Relaxed structures: C2/c SrSiO3(10-1) on P21/c Ba3As14(001)

1 cell of SrSiO3(10-1) on 1 of Ba3As14(001), with [010] along [100]; the film is strained by +4.5% and −3.4% in the plane and +0.3% along its normal. The learned potential PET-MAD placed the film on the substrate, for up to three pairs of terminations. DFT then relaxed up to 6 Å on each side of the interface, with the rest of the substrate held and the rest of the film rigid, and the same atoms of each slab alone.

The interface (70 As, 15 Ba, 72 O, 24 Si and 24 Sr atoms), relaxed in r2SCAN+rVV10:
205
Lattice="6.8782 0 0 0 13.6813 0 0 0 61.44" pbc="T T F"
As 2.938 2.394 6.958
As 4.498 4.131 7.208
As 4.128 0.272 7.279
As 6.38 0.873 7.566
As 6.065 3.023 8.654
As 2.968 1.213 9.248
Ba 2.201 4.527 9.525
As 4.574 2.401 10.52
Ba 0.149 0.08 10.691
As 2.186 11.069 10.99
As 3.774 12.559 11.978
As 0.848 3.049 12.108
As 6.142 4.858 12.133
Ba 4.745 9.083 12.311
As 2.92 6.112 12.497
As 0.65 6.886 12.578
As 0.808 10.695 12.955
As 2.565 3.901 13.56
As 2.634 0.049 13.896
As 0.395 12.864 13.999
As 2.517 9.876 14.447
As 4.06 11.727 14.372
Ba 5.495 2.136 14.482
As 6.44 5.762 14.489
As 1.138 4.287 15.507
Ba 3.391 6.841 15.766
As 5.644 9.394 16.026
As 0.342 7.919 17.044
As 4.265 3.805 17.086
Ba 1.287 11.545 17.051
As 2.722 1.954 17.161
As 6.387 0.817 17.534
As 4.148 13.632 17.637
As 4.247 9.832 17.985
As 5.991 2.991 18.581
As 6.089 6.791 18.929
As 3.85 7.658 19.032
As 0.637 8.795 19.405
As 3.017 1.078 19.522
Ba 2.072 4.705 19.515
As 5.972 10.646 19.48
As 4.593 2.554 20.54
Ba 6.846 0 20.8
As 2.221 11.128 21.059
As 0.842 3.035 22.119
Ba 4.742 8.977 22.084
As 3.797 12.603 22.077
As 6.177 4.887 22.194
As 2.964 6.024 22.567
As 0.725 6.89 22.671
As 0.824 10.69 23.018
As 2.567 3.85 23.615
As 2.666 0.049 23.963
As 0.427 12.864 24.066
As 4.092 11.727 24.439
Ba 5.527 2.136 24.549
As 2.549 9.876 24.514
As 6.472 5.762 24.556
As 1.17 4.287 25.574
Ba 3.423 6.841 25.834
As 5.676 9.394 26.093
As 0.374 7.919 27.111
Ba 1.319 11.545 27.118
As 2.754 1.954 27.228
As 4.297 3.805 27.153
As 6.419 0.817 27.601
As 4.16 13.668 27.779
As 4.302 9.729 28.127
As 6.011 2.985 28.64
As 6.193 6.719 28.973
As 3.941 7.516 29.164
Ba 2.084 4.632 29.294
As 0.746 8.746 29.451
As 3.025 1.154 29.65
As 6.023 10.492 29.637
As 4.664 2.63 30.625
Ba 6.577 13.494 30.847
As 2.639 10.694 31.098
As 3.345 12.84 31.817
Ba 5.086 8.774 32.633
As 1.545 10.042 33.157
As 1.633 0.052 33.504
As 0.095 11.883 33.629
As 3.822 12.818 34.213
As 3.309 10.574 34.754
O 5.204 7.682 34.989
O 6.741 1.039 35.341
Sr 5.85 3.115 36.273
Sr 6.16 10.158 36.255
Si 4.662 7.054 36.355
Si 0.41 0.242 36.596
O 3.013 7.215 36.551
O 2.059 0.338 36.758
O 4.972 5.51 36.766
O 3.771 2.433 36.919
O 0.081 12.398 37.015
O 1.217 9.216 37.069
O 5.277 7.999 37.621
Si 3.093 1.21 37.696
Si 2.039 7.993 37.651
Sr 2.663 4.635 37.815
Sr 2.481 11.459 37.765
O 6.712 1.175 37.887
O 0.192 3.703 38.469
O 1.368 6.79 38.491
O 4.963 10.489 38.488
O 3.86 0.096 38.557
O 2.163 2.051 38.812
O 3.036 8.754 38.764
Si 4.673 8.95 38.858
Si 0.524 2.204 38.98
Sr 6.114 5.956 39.236
Sr 5.901 12.739 39.292
O 3.654 5.062 39.904
O 1.538 11.913 39.916
O 5.097 8.259 40.242
O 0.204 1.579 40.407
Sr 2.637 0.6 40.926
Sr 2.547 7.429 40.912
Si 3.981 4.332 41.289
Si 1.204 11.172 41.289
O 5.635 4.444 41.469
O 6.429 11.284 41.469
O 0.458 6.412 41.591
O 4.725 13.248 41.588
O 3.606 2.826 41.671
O 1.578 9.664 41.666
Sr 6.033 1.888 42.495
O 3.365 5.311 42.494
Si 6.624 5.31 42.494
Sr 6.032 8.727 42.494
O 1.821 12.148 42.495
Si 5.44 12.15 42.494
O 1.578 0.953 43.318
O 3.613 7.797 43.318
O 0.46 4.208 43.397
O 4.726 11.05 43.398
O 5.635 6.174 43.521
O 6.429 13.018 43.518
Si 3.982 6.289 43.7
Si 1.204 13.127 43.699
Sr 2.539 3.178 44.053
Sr 2.647 10.021 44.056
O 4.981 2.282 44.666
O 0.205 9.121 44.666
O 3.645 5.575 45.09
O 1.539 12.411 45.089
Sr 6.085 4.669 45.701
Sr 5.978 11.512 45.7
Si 4.643 1.564 46.055
Si 0.542 8.406 46.055
O 2.99 1.676 46.235
O 2.196 8.518 46.235
O 5.017 0.056 46.433
O 1.286 3.64 46.355
O 0.167 6.899 46.437
O 3.897 10.486 46.358
Si 2.001 2.542 47.26
O 5.26 2.54 47.261
Sr 2.594 5.962 47.262
Si 3.185 9.383 47.261
O 6.805 9.384 47.261
Sr 2.593 12.801 47.261
O 5.017 5.027 48.084
O 0.173 11.87 48.084
O 1.287 1.442 48.164
O 3.899 8.281 48.163
O 2.99 3.41 48.284
O 2.196 10.248 48.287
Si 4.643 3.52 48.465
Si 0.542 10.363 48.466
Sr 6.087 0.413 48.822
Sr 5.978 7.252 48.82
O 1.572 6.328 49.393
O 3.616 13.161 49.39
O 4.972 2.8 49.852
O 0.211 9.645 49.853
Sr 2.476 1.991 50.52
Sr 2.706 8.829 50.519
Si 1.214 5.745 50.833
Si 3.974 12.585 50.832
O 6.453 5.918 50.967
O 5.614 12.76 50.966
O 0.432 1.004 51.272
O 1.522 4.245 51.347
O 4.749 7.839 51.264
O 3.667 11.085 51.352
O 1.864 6.809 51.927
O 3.321 13.651 51.921
Sr 5.927 3.235 51.964
Sr 6.135 10.077 51.965
Si 5.519 6.711 52.112
Si 6.544 13.551 52.117
O 4.851 5.464 52.852
O 0.334 12.3 52.852
O 3.571 2.399 52.955
O 1.62 9.238 52.96
O 5.549 0.757 53.094
O 6.511 7.606 53.086
Si 3.89 0.838 53.283
Si 1.291 7.679 53.285
Sr 2.757 4.817 53.548
Sr 2.431 11.656 53.55
O 3.321 0.014 54.491
O 1.849 6.85 54.496

The strained slab of C2/c SrSiO3(10-1) alone (72 O, 24 Si and 24 Sr atoms), relaxed in r2SCAN+rVV10:
120
Lattice="6.8782 0 0 0 13.6813 0 0 0 33.6" pbc="T T F"
O 6.811 0.807 7.193
O 5.34 7.649 7.192
Sr 5.924 2.856 8.121
Sr 6.231 9.696 8.121
Si 4.775 6.821 8.401
Si 0.5 13.662 8.402
O 2.159 0.071 8.588
O 3.116 6.909 8.589
O 5.092 5.26 8.735
O 0.186 12.101 8.737
O 3.849 2.19 8.844
O 1.429 9.031 8.844
Si 3.159 0.945 9.571
Si 2.119 7.786 9.572
Sr 2.745 4.42 9.707
Sr 2.532 11.261 9.707
O 6.813 0.844 9.765
O 5.343 7.685 9.762
O 0.27 3.414 10.327
O 5.01 10.254 10.328
O 1.361 6.648 10.419
O 3.915 13.487 10.417
O 2.222 1.743 10.71
O 3.056 8.584 10.709
Si 0.582 1.914 10.848
Si 4.696 8.754 10.848
Sr 6.188 5.665 11.16
Sr 5.967 12.503 11.16
O 3.696 4.853 11.823
O 1.581 11.695 11.823
O 0.229 1.337 12.292
O 5.05 8.174 12.29
Sr 2.689 0.403 12.854
Sr 2.59 7.244 12.854
Si 4.027 4.133 13.213
Si 1.251 10.973 13.212
O 5.681 4.245 13.392
O 6.475 11.085 13.392
O 0.504 6.213 13.515
O 4.771 13.049 13.512
O 3.652 2.627 13.595
O 1.624 9.465 13.59
Sr 6.08 1.689 14.419
O 3.412 5.112 14.418
Si 6.67 5.111 14.418
Sr 6.078 8.528 14.418
O 1.867 11.949 14.418
Si 5.487 11.951 14.417
O 1.624 0.754 15.241
O 3.659 7.598 15.241
O 0.506 4.009 15.32
O 4.772 10.851 15.321
O 5.681 5.975 15.444
O 6.475 12.819 15.441
Si 4.028 6.09 15.623
Si 1.251 12.928 15.623
Sr 2.585 2.979 15.977
Sr 2.694 9.822 15.979
O 5.027 2.083 16.59
O 0.251 8.922 16.589
O 3.691 5.376 17.013
O 1.585 12.212 17.012
Sr 6.132 4.47 17.624
Sr 6.025 11.313 17.624
Si 4.69 1.365 17.979
Si 0.588 8.207 17.979
O 3.036 1.477 18.159
O 2.242 8.319 18.159
O 1.332 3.441 18.278
O 3.944 10.287 18.281
O 0.213 6.7 18.361
O 5.063 13.539 18.356
Si 2.048 2.343 19.184
O 5.306 2.341 19.185
Sr 2.641 5.763 19.185
Si 3.231 9.184 19.184
O 6.851 9.185 19.184
Sr 2.639 12.602 19.184
O 5.063 4.828 20.007
O 0.22 11.671 20.008
O 1.333 1.243 20.088
O 3.945 8.082 20.087
O 3.036 3.211 20.207
O 2.242 10.049 20.211
Si 4.69 3.321 20.389
Si 0.589 10.164 20.389
Sr 6.133 0.214 20.746
Sr 6.024 7.053 20.744
O 1.619 6.129 21.317
O 3.663 12.962 21.314
O 5.019 2.601 21.776
O 0.257 9.445 21.776
Sr 2.523 1.792 22.444
Sr 2.752 8.63 22.443
Si 1.26 5.546 22.757
Si 4.021 12.386 22.755
O 6.499 5.719 22.89
O 5.66 12.561 22.89
O 0.479 0.804 23.196
O 4.796 7.64 23.188
O 1.569 4.046 23.271
O 3.713 10.886 23.275
O 3.368 13.452 23.845
Sr 5.973 3.036 23.888
O 1.911 6.61 23.85
Sr 6.182 9.878 23.889
Si 5.566 6.512 24.035
Si 6.59 13.352 24.04
O 4.897 5.265 24.776
O 0.38 12.101 24.775
O 3.617 2.2 24.878
O 1.666 9.039 24.883
O 5.595 0.558 25.018
O 6.557 7.407 25.01
Si 3.936 0.639 25.207
Si 1.338 7.48 25.209
Sr 2.804 4.618 25.472
Sr 2.477 11.457 25.473
O 1.896 6.652 26.419
O 3.367 13.497 26.415
